Relaxed structures: Fm-3m Pt(111) on P-3m1 PtSe2(0001)

7 cells of Pt(111) on 4 of PtSe2(0001), with [3-1-2] along [11-20]; the film is strained by +1.3% and +1.3% in the plane and −1.6% along its normal. The learned potential PET-MAD placed the film on the substrate, for up to three pairs of terminations. DFT then relaxed up to 6 Å on each side of the interface, with the rest of the substrate held and the rest of the film rigid, and the same atoms of each slab alone.

The interface (Pt54Se24), relaxed in r2SCAN+rVV10:
78
Lattice="7.4606 0 0 -3.7303 6.461 0 0 0 40.32" pbc="T T F"
Se 1.87 1.076 6.908
Se 5.601 1.076 6.908
Se 0.005 4.306 6.908
Se 3.736 4.306 6.908
Pt -1.86 3.23 8.213
Pt 1.87 3.23 8.213
Pt -3.725 6.46 8.213
Pt 0.005 6.46 8.213
Se 0.003 2.152 9.499
Se 3.733 2.152 9.499
Se -1.863 5.383 9.499
Se 1.868 5.383 9.499
Se 1.865 1.077 12.199
Se 5.595 1.077 12.199
Se 0 4.307 12.199
Se 3.73 4.307 12.199
Pt 0 0 13.502
Pt 3.73 0 13.502
Pt -1.865 3.231 13.502
Pt 1.865 3.231 13.502
Se 0 2.154 14.805
Se 3.73 2.154 14.805
Se -1.865 5.384 14.805
Se 1.865 5.384 14.805
Se 5.575 1.094 17.348
Se -0.01 4.279 17.346
Se 3.752 4.313 17.349
Se 1.862 1.075 17.389
Pt 3.727 0.014 18.644
Pt 1.847 3.219 18.646
Pt 5.591 3.229 18.647
Pt -3.718 6.452 18.647
Se 1.86 5.383 19.868
Se -0.053 2.108 20.055
Se 3.712 2.217 20.053
Se -1.805 5.36 20.053
Pt 1.259 2.609 22.249
Pt 1.845 5.385 22.238
Pt 3.463 0.821 22.254
Pt 6.129 1.681 22.267
Pt 3.963 3.523 22.268
Pt -0.822 4.482 22.268
Pt -2.916 6.263 22.252
Pt 6.676 0.132 24.508
Pt 1.855 1.073 24.533
Pt 4.551 1.991 24.54
Pt -0.287 2.949 24.538
Pt 2.359 3.827 24.505
Pt -2.428 4.742 24.538
Pt 0.262 5.717 24.508
Pt 5.065 0.454 26.739
Pt 0.258 1.381 26.74
Pt 2.925 2.309 26.74
Pt 0.793 4.162 26.739
Pt 3.449 5.069 26.738
Pt -1.337 5.996 26.74
Pt 5.59 3.228 26.754
Pt 3.462 0.767 28.944
Pt 6.127 1.69 28.944
Pt 1.331 2.613 28.944
Pt 3.995 3.536 28.944
Pt -0.801 4.459 28.944
Pt 1.863 5.382 28.944
Pt -2.933 6.305 28.944
Pt 6.659 0.153 31.155
Pt 1.863 1.076 31.155
Pt 4.527 1.999 31.155
Pt -0.269 2.922 31.155
Pt 2.396 3.845 31.155
Pt -2.4 4.768 31.155
Pt 0.264 5.691 31.155
Pt 5.057 0.462 33.405
Pt 0.261 1.385 33.405
Pt 2.926 2.308 33.405
Pt 5.59 3.231 33.405
Pt 0.794 4.154 33.405
Pt 3.459 5.077 33.405
Pt -1.337 6 33.405

The strained slab of Fm-3m Pt(111) alone (Pt42), relaxed in r2SCAN+rVV10:
42
Lattice="7.4606 0 0 -3.7303 6.461 0 0 0 25.6" pbc="T T F"
Pt 3.45 0.77 7.234
Pt 6.114 1.693 7.234
Pt 1.318 2.616 7.234
Pt 3.983 3.539 7.234
Pt -0.813 4.462 7.234
Pt 1.851 5.385 7.234
Pt -2.945 6.308 7.234
Pt 6.648 0.152 9.485
Pt 1.852 1.075 9.485
Pt 4.516 1.998 9.485
Pt -0.28 2.921 9.485
Pt 2.385 3.844 9.485
Pt -2.411 4.767 9.485
Pt 0.253 5.69 9.485
Pt 5.049 0.458 11.696
Pt 0.253 1.381 11.696
Pt 2.918 2.304 11.696
Pt 5.582 3.227 11.696
Pt 0.786 4.15 11.696
Pt 3.451 5.073 11.696
Pt -1.346 5.996 11.696
Pt 3.452 0.766 13.905
Pt 6.117 1.689 13.905
Pt 1.321 2.612 13.905
Pt 3.985 3.535 13.905
Pt -0.811 4.458 13.905
Pt 1.853 5.381 13.905
Pt -2.943 6.304 13.905
Pt 6.649 0.151 16.116
Pt 1.853 1.074 16.116
Pt 4.518 1.997 16.116
Pt -0.278 2.92 16.116
Pt 2.386 3.843 16.116
Pt -2.41 4.766 16.116
Pt 0.254 5.689 16.116
Pt 5.047 0.46 18.366
Pt 0.251 1.383 18.366
Pt 2.916 2.306 18.366
Pt 5.58 3.229 18.366
Pt 0.784 4.152 18.366
Pt 3.449 5.075 18.366
Pt -1.347 5.998 18.366
